Relaxed surfaces of KCr21S36 (P-3m1)

Miller indices refer to the conventional cell with roughly a = 10.2 Å, c = 13.3 Å. A slab's termination, or an adsorbate's site, needn't be the most stable one. Unless it was free, the lattice is the bulk crystal's, which may come from another functional.

A (0001) slab (42 Cr, 2 K and 72 S atoms, net moment 110.1 μB), relaxed in r2SCAN:
116
Lattice="10.279 0 0 0 17.8038 0 0 0 28.8701" pbc="T T F"
K 0 17.791 7.975
S 3.368 1.942 10.317
S 6.911 1.942 10.317
S 0 2.033 10.348
S 1.771 4.904 10.324
S 8.508 4.904 10.324
S 5.14 5.01 10.32
S 3.366 7.878 10.32
S 6.913 7.878 10.32
S 0 7.978 10.314
S 1.77 10.85 10.33
S 8.509 10.85 10.33
S 5.14 10.955 10.329
S 3.366 13.821 10.33
S 6.913 13.821 10.33
S 0 13.915 10.325
S 5.14 16.887 10.338
S 1.766 16.784 10.356
S 8.513 16.784 10.356
Cr 5.14 2.971 11.4
Cr 0 5.938 11.385
Cr 5.14 8.901 11.369
Cr 0 11.866 11.404
Cr 5.14 14.836 11.406
Cr 0 0 11.545
Cr 3.436 0.015 11.698
Cr 6.843 0.015 11.698
Cr 1.729 2.964 11.689
Cr 8.55 2.964 11.689
Cr 3.424 5.928 11.667
Cr 6.855 5.928 11.667
Cr 1.709 8.901 11.667
Cr 8.57 8.901 11.667
Cr 3.424 11.879 11.676
Cr 6.855 11.879 11.676
Cr 1.704 14.823 11.699
Cr 8.575 14.823 11.699
S 1.677 0.97 13.035
S 8.602 0.97 13.035
S 5.14 1.056 13.001
S 3.481 3.931 12.991
S 6.798 3.931 12.991
S 0 4.016 12.976
S 1.656 6.888 12.974
S 8.623 6.888 12.974
S 5.14 6.986 12.965
S 0 9.943 12.99
S 3.481 9.858 12.967
S 6.798 9.858 12.967
S 1.664 12.823 13
S 8.615 12.823 13
S 5.14 12.924 12.987
S 3.478 15.798 12.987
S 6.801 15.798 12.987
S 0 15.868 13.037
Cr 5.14 2.977 14.445
Cr 0 5.925 14.425
Cr 5.14 8.899 14.399
Cr 0 11.858 14.436
Cr 5.14 14.847 14.434
Cr 0 0.003 14.471
S 3.462 7.932 15.835
S 6.817 7.932 15.835
S 5.14 10.838 15.833
S 0 1.916 15.905
S 3.483 2.014 15.896
S 6.796 2.014 15.896
S 5.14 4.886 15.894
S 1.659 4.971 15.879
S 8.62 4.971 15.879
S 0 7.846 15.869
S 1.662 10.907 15.883
S 8.617 10.907 15.883
S 0 13.782 15.883
S 3.476 13.882 15.87
S 6.803 13.882 15.87
S 1.658 16.848 15.903
S 5.14 16.763 15.88
S 8.621 16.848 15.903
Cr 3.431 0.001 17.203
Cr 6.848 0.001 17.203
Cr 1.716 2.974 17.203
Cr 8.563 2.974 17.203
Cr 3.411 5.938 17.181
Cr 6.868 5.938 17.181
Cr 1.704 8.887 17.172
Cr 8.575 8.887 17.172
Cr 3.435 11.883 17.172
Cr 6.844 11.883 17.172
Cr 1.716 14.827 17.194
Cr 8.563 14.827 17.194
Cr 5.14 8.902 17.325
Cr 0 0.001 17.501
Cr 5.14 2.964 17.485
Cr 0 5.931 17.47
Cr 0 11.87 17.464
Cr 5.14 14.84 17.467
S 1.774 1.024 18.55
S 8.505 1.024 18.55
S 3.369 3.998 18.546
S 6.91 3.998 18.546
S 5.14 6.869 18.522
S 0 9.818 18.532
S 3.374 9.922 18.514
S 6.905 9.922 18.514
S 5.14 12.791 18.545
S 1.774 12.885 18.54
S 8.505 12.885 18.54
S 0 15.75 18.542
S 3.37 15.855 18.54
S 6.909 15.855 18.54
S 5.14 0.923 18.556
S 0 3.891 18.55
S 1.772 6.96 18.553
S 8.507 6.96 18.553
K 5.14 8.915 20.895

A (10-11) slab (42 Cr, 2 K and 72 S atoms, net moment 110 μB), relaxed in r2SCAN with the first 38 atoms held:
116
Lattice="10.279 0 0 5.1395 16.0126 0 0 0 29.5992" pbc="T T F"
S 5.14 15.983 12.746
Cr 10.279 14.162 12.792
S 8.6 15.96 12.828
S 11.958 15.96 12.828
S 5.14 12.679 12.905
Cr 6.851 14.316 12.883
Cr 13.707 14.316 12.883
S 8.512 12.627 12.992
S 12.046 12.627 12.992
S 8.505 6.208 13.38
S 12.053 6.208 13.38
Cr 3.434 4.521 13.476
Cr 6.845 4.521 13.476
S 5.14 6.161 13.475
S 5.14 2.835 13.594
S 1.654 2.918 13.561
S 8.625 2.918 13.561
Cr 10.279 4.785 13.66
Cr 5.14 0.583 14.42
Cr 5.14 12.394 15.179
S 10.279 14.343 15.246
S 6.794 14.261 15.279
S 13.764 14.261 15.279
S 10.279 11.017 15.364
Cr 8.574 12.658 15.363
Cr 11.984 12.658 15.363
S 6.914 10.97 15.46
S 13.644 10.97 15.46
S 3.373 4.552 15.847
S 6.906 4.552 15.847
S 10.279 4.5 15.934
S 3.46 1.219 16.011
S 6.819 1.219 16.011
Cr 1.712 2.862 15.956
Cr 8.567 2.862 15.956
Cr 5.14 3.017 16.048
S 10.279 1.195 16.094
Cr 5.14 14.944 16.885
S 10.279 3.074 7.67
S 3.581 3.095 7.809
S 6.698 3.095 7.809
S 10.279 0.019 7.991
S 8.504 15.982 8.005
S 12.054 15.982 8.005
S 5.14 9.056 8.129
Cr 1.691 1.685 8.198
Cr 8.588 1.685 8.198
Cr 5.14 1.429 8.261
S 8.609 9.25 8.328
S 11.949 9.25 8.328
S 8.585 6.216 8.626
S 11.973 6.216 8.626
S 5.14 6.162 8.685
Cr 3.372 7.844 8.87
Cr 6.907 7.844 8.87
Cr 10.279 7.857 8.93
Cr 5.14 3.936 9.432
Cr 5.14 15.767 10.331
S 1.68 1.61 10.431
S 5.14 1.639 10.442
S 8.599 1.61 10.431
S 10.279 14.332 10.441
Cr 8.552 15.933 10.408
Cr 12.006 15.933 10.408
S 6.907 14.267 10.514
S 13.651 14.267 10.514
K 10.279 11.133 10.619
Cr 8.532 6.225 10.999
Cr 12.026 6.225 10.999
S 3.479 4.595 11.061
S 6.8 4.595 11.061
S 10.279 4.57 11.149
S 10.279 7.867 11.123
S 3.405 7.973 11.071
S 6.874 7.973 11.071
Cr 5.14 6.366 11.17
Cr 10.279 2.294 12.021
S 8.525 9.156 17.699
S 12.033 9.156 17.699
Cr 10.279 10.748 17.668
S 5.14 9.284 17.823
Cr 6.911 10.871 17.797
Cr 13.647 10.871 17.797
S 8.63 12.531 17.794
S 11.928 12.531 17.794
S 5.14 12.628 17.839
K 5.14 6.063 18.155
S 1.778 2.917 18.327
S 8.501 2.917 18.327
Cr 3.436 1.256 18.41
Cr 6.843 1.256 18.41
S 5.14 2.868 18.394
S 10.279 15.504 18.371
Cr 10.279 1.432 18.52
S 6.831 15.594 18.458
S 13.727 15.594 18.458
Cr 10.279 13.153 19.44
Cr 8.611 9.128 19.917
Cr 11.947 9.128 19.917
Cr 5.14 9.177 20.09
Cr 5.14 12.269 20.057
S 10.279 10.868 20.201
S 6.863 10.913 20.331
S 13.695 10.913 20.331
S 10.279 7.732 20.39
S 3.39 7.804 20.515
S 6.889 7.804 20.515
Cr 10.279 15.716 20.53
Cr 6.894 15.567 20.727
Cr 13.664 15.567 20.727
S 3.414 1.214 20.815
S 6.865 1.214 20.815
S 10.279 1.136 20.891
S 8.741 14.073 21.061
S 11.817 14.073 21.061
S 5.14 14.07 21.318

A (0001) slab (21 Cr, 1 K and 36 S atoms, net moment 55 μB), relaxed in r2SCAN with the first 21 atoms held:
58
Lattice="10.279 0 0 -5.1395 8.9019 0 0 0 26.3266" pbc="T T F"
Cr 0 0 11.892
Cr 5.14 2.967 11.894
Cr 0 5.935 11.89
S 0 1.939 13.305
S -1.66 4.976 13.331
S 1.66 4.976 13.331
S -3.46 7.933 13.305
S 0 7.851 13.331
S 3.46 7.933 13.305
S 3.485 2.012 13.355
S 6.794 2.012 13.355
S 5.14 4.878 13.355
Cr -1.705 2.973 14.64
Cr 1.705 2.973 14.64
Cr -3.417 5.938 14.64
Cr 3.417 5.938 14.64
Cr -1.712 8.892 14.64
Cr 1.712 8.892 14.64
Cr 0 0 14.82
Cr 0 5.935 14.947
Cr 5.14 2.967 14.962
S 3.372 1.947 7.797
S 6.907 1.947 7.797
S 0 2.044 7.798
S -1.772 4.911 7.792
S 1.772 4.911 7.792
S 5.14 5.009 7.797
S -3.369 7.88 7.798
S 3.369 7.88 7.798
S 0 7.981 7.792
Cr 0 5.935 8.839
Cr 0 0 8.854
Cr 5.14 2.967 8.859
Cr 3.428 0.001 9.14
Cr 6.851 0.001 9.14
Cr 1.715 2.968 9.14
Cr 8.564 2.968 9.14
Cr 3.426 5.933 9.14
Cr 6.853 5.933 9.14
S 1.66 0.958 10.447
S 8.619 0.958 10.447
S 0 4.023 10.439
S -1.655 6.89 10.439
S 1.655 6.89 10.439
S 5.14 6.985 10.447
S 5.14 1.049 10.457
S 3.478 3.926 10.457
S 6.801 3.926 10.457
S 5.14 0.912 16.008
S 1.77 1.022 15.993
S 8.509 1.022 15.993
S 0 3.881 16.02
S 3.359 3.995 16.008
S 6.92 3.995 16.008
S 5.14 6.859 15.993
S -1.778 6.961 16.02
S 1.778 6.961 16.02
K 0 0 18.313

A (10-11) slab (42 Cr, 2 K and 72 S atoms, net moment 110 μB), relaxed in r2SCAN with the first 57 atoms held:
116
Lattice="10.279 0 0 5.1395 16.0126 0 0 0 29.9716" pbc="T T F"
Cr 5.14 9.213 12.124
S 10.279 11.034 12.078
S 10.279 7.73 12.238
Cr 8.567 9.367 12.216
Cr 11.991 9.367 12.216
S 6.819 11.011 12.161
S 13.74 11.011 12.161
S 3.373 7.678 12.325
S 6.906 7.678 12.325
S 3.365 1.259 12.712
S 6.914 1.259 12.712
S 10.279 1.212 12.808
Cr 6.845 15.584 12.809
Cr 13.713 15.584 12.809
S 5.14 13.899 12.926
S 8.625 13.982 12.893
S 11.933 13.982 12.893
Cr 10.279 15.848 12.992
Cr 5.14 11.647 13.752
Cr 10.279 7.445 14.512
S 8.625 9.312 14.611
S 11.933 9.312 14.611
S 5.14 9.394 14.578
S 5.14 6.069 14.697
Cr 3.434 7.709 14.696
Cr 6.845 7.709 14.696
S 8.505 6.022 14.792
S 12.053 6.022 14.792
S 6.906 15.615 15.179
S 13.652 15.615 15.179
S 6.819 12.282 15.344
S 13.74 12.282 15.344
Cr 8.567 13.926 15.288
Cr 11.991 13.926 15.288
S 10.279 15.564 15.267
S 10.279 12.259 15.426
Cr 5.14 14.081 15.38
Cr 10.279 9.995 16.218
Cr 5.14 5.808 16.987
S 10.279 7.719 16.993
S 3.48 7.684 17.088
S 6.799 7.684 17.088
S 10.279 4.43 17.181
Cr 8.557 6.061 17.16
Cr 12.001 6.061 17.16
S 3.366 4.361 17.251
S 6.913 4.361 17.251
K 10.279 1.166 17.452
Cr 6.862 12.284 17.744
Cr 13.696 12.284 17.744
S 5.14 13.914 17.723
S 8.505 13.984 17.653
S 12.053 13.984 17.653
S 8.619 10.661 17.816
S 11.939 10.661 17.816
S 5.14 10.626 17.911
Cr 10.279 12.537 17.917
S 10.279 3.785 7.229
S 3.438 4.172 7.56
S 6.841 4.172 7.56
S 3.465 1.111 7.939
S 6.814 1.111 7.939
S 10.279 0.899 8.031
Cr 1.787 2.707 8.091
Cr 8.492 2.707 8.091
Cr 5.14 2.797 8.154
S 5.14 12.602 9.124
Cr 5.14 14.871 9.17
S 8.688 12.617 9.571
S 11.871 12.617 9.571
S 5.14 9.498 9.739
S 8.487 9.408 9.786
S 12.071 9.408 9.786
K 5.14 6.195 9.855
Cr 10.279 10.886 9.856
Cr 6.886 11.133 9.891
Cr 13.672 11.133 9.891
Cr 3.4 1.255 10.325
Cr 6.879 1.255 10.325
S 1.701 2.928 10.297
S 8.578 2.928 10.297
S 5.14 2.873 10.37
S 6.869 15.525 10.433
S 13.689 15.525 10.433
Cr 10.279 1.33 10.492
S 10.279 15.624 10.519
Cr 10.279 13.341 11.248
Cr 5.14 8.328 18.731
S 5.14 6.056 19.435
Cr 10.279 4.365 19.539
S 8.555 6.157 19.536
S 12.003 6.157 19.536
S 5.14 2.784 19.685
Cr 3.413 4.417 19.653
Cr 6.866 4.417 19.653
S 1.711 2.763 19.789
S 8.568 2.763 19.789
Cr 8.535 10.554 20.072
Cr 12.023 10.554 20.072
Cr 5.14 10.79 20.127
S 10.279 12.179 20.243
S 6.93 12.264 20.176
S 13.628 12.264 20.176
S 3.549 9.062 20.416
S 6.73 9.062 20.416
Cr 10.279 6.847 20.789
S 10.279 9.1 20.863
Cr 5.14 2.997 21.886
Cr 1.792 3.067 22.005
Cr 8.487 3.067 22.005
S 3.481 4.692 22.029
S 6.798 4.692 22.029
S 10.279 4.865 21.999
S 3.454 1.714 22.65
S 6.825 1.714 22.65
S 10.279 1.973 22.819

A (10-10) slab (42 Cr, 2 K and 72 S atoms, net moment 110 μB), relaxed in r2SCAN:
116
Lattice="10.279 0 0 0 13.3101 0 0 0 32.5106" pbc="T T F"
S 5.14 4.551 7.735
S 5.14 10.187 7.736
S 1.682 10.354 7.758
S 8.597 10.354 7.758
S 1.594 4.989 7.944
S 8.685 4.989 7.944
Cr 3.398 9.436 8.922
Cr 6.881 9.436 8.922
Cr 0 3.548 8.998
Cr 0 6.359 9.027
Cr 0 9.653 9.018
Cr 3.436 3.948 9.077
Cr 6.843 3.948 9.077
S 1.609 7.993 9.716
S 8.67 7.993 9.716
S 1.835 2.386 9.841
S 8.444 2.386 9.841
S 5.14 7.986 9.836
S 5.14 2.493 9.916
S 3.381 10.766 10.737
S 6.898 10.766 10.737
S 0 4.963 10.826
S 3.452 5.198 10.941
S 6.827 5.198 10.941
S 0 10.824 10.873
Cr 1.71 9.379 11.745
Cr 8.569 9.379 11.745
Cr 5.14 6.66 11.845
Cr 5.14 9.569 11.774
Cr 1.761 3.717 11.87
Cr 8.518 3.717 11.87
K 5.14 13.285 11.946
Cr 5.14 3.673 11.963
S 3.467 8.094 12.74
S 6.812 8.094 12.74
S 0 2.429 12.776
S 0 8.058 12.787
S 3.405 2.461 12.947
S 6.874 2.461 12.947
S 1.766 10.725 13.668
S 8.513 10.725 13.668
S 1.659 5.083 13.833
S 8.62 5.083 13.833
S 5.14 5.207 13.8
S 5.14 10.731 13.801
Cr 0 6.597 14.734
Cr 0 9.638 14.737
Cr 0 3.55 14.844
Cr 3.405 9.417 14.769
Cr 6.874 9.417 14.769
Cr 3.451 3.858 14.888
Cr 6.829 3.858 14.888
S 1.66 8.064 15.686
S 8.62 8.064 15.686
S 5.14 2.479 15.808
S 5.14 8.136 15.828
S 1.784 2.481 15.869
S 8.495 2.481 15.869
S 3.356 10.829 16.642
S 6.923 10.829 16.642
S 0 5.174 16.683
S 0 10.831 16.702
S 3.48 5.246 16.825
S 6.799 5.246 16.825
Cr 1.689 9.452 17.623
Cr 8.59 9.452 17.623
Cr 1.735 3.893 17.742
Cr 8.544 3.893 17.742
Cr 5.14 9.76 17.666
Cr 5.14 3.672 17.774
Cr 5.14 6.713 17.777
S 0 2.579 18.709
S 0 8.103 18.711
S 3.481 8.227 18.678
S 6.798 8.227 18.678
S 3.373 2.585 18.842
S 6.906 2.585 18.842
S 1.734 10.849 19.564
S 8.545 10.849 19.564
S 5.14 5.252 19.724
S 5.14 10.881 19.734
S 1.672 5.217 19.771
S 8.607 5.217 19.771
Cr 0 9.637 20.548
K 0 0.025 20.565
Cr 3.379 9.593 20.64
Cr 6.9 9.593 20.64
Cr 0 3.741 20.736
Cr 0 6.65 20.665
Cr 3.43 3.931 20.766
Cr 6.849 3.931 20.766
S 5.14 2.486 21.638
S 1.688 8.112 21.57
S 8.591 8.112 21.57
S 5.14 8.347 21.685
S 1.758 2.544 21.774
S 8.521 2.544 21.774
S 0 10.817 22.595
S 0 5.324 22.675
S 3.304 10.925 22.67
S 6.975 10.925 22.67
S 3.53 5.317 22.795
S 6.749 5.317 22.795
Cr 1.703 9.362 23.434
Cr 8.576 9.362 23.434
Cr 5.14 3.657 23.492
Cr 5.14 6.951 23.483
Cr 5.14 9.762 23.512
Cr 1.742 3.874 23.589
Cr 8.537 3.874 23.589
S 3.546 8.321 24.567
S 6.733 8.321 24.567
S 3.457 2.956 24.753
S 6.822 2.956 24.753
S 0 3.123 24.775
S 0 8.759 24.776
